Relaxed surfaces of NiP2 (Pnnm)

Miller indices refer to the conventional cell with roughly a = 4.4 Å, b = 5.5 Å, c = 3.4 Å. A slab's termination, or an adsorbate's site, needn't be the most stable one. Unless it was free, the lattice is the bulk crystal's, which may come from another functional.

A (101) slab (10 Ni and 20 P atoms), relaxed in r2SCAN:
30
Lattice="5.4494 0 0 0 5.57 0 0 0 25.9131" pbc="T T F"
P 4.756 0.645 7.176
P 3.418 3.43 7.176
Ni 5.406 2.643 7.75
Ni 2.768 5.428 7.75
P 2.047 1.949 7.963
P 0.678 4.734 7.963
P 4.76 2.303 9.776
P 3.414 5.088 9.776
Ni 2.714 1.59 10.26
Ni 0.011 4.375 10.26
P 0.666 0.889 10.774
P 2.059 3.674 10.774
P 3.387 1.573 12.425
P 4.787 4.358 12.425
Ni 0 0.882 12.957
Ni 2.725 3.667 12.957
P 2.062 0.191 13.488
P 0.662 2.975 13.488
P 4.783 0.874 15.14
P 3.391 3.659 15.14
Ni 2.735 0.174 15.653
Ni 5.439 2.959 15.653
P 2.035 2.246 16.138
P 0.689 5.031 16.138
P 4.772 2.599 17.95
P 3.402 5.384 17.95
Ni 2.681 1.906 18.163
Ni 0.044 4.691 18.163
P 0.694 1.119 18.737
P 2.031 3.904 18.737
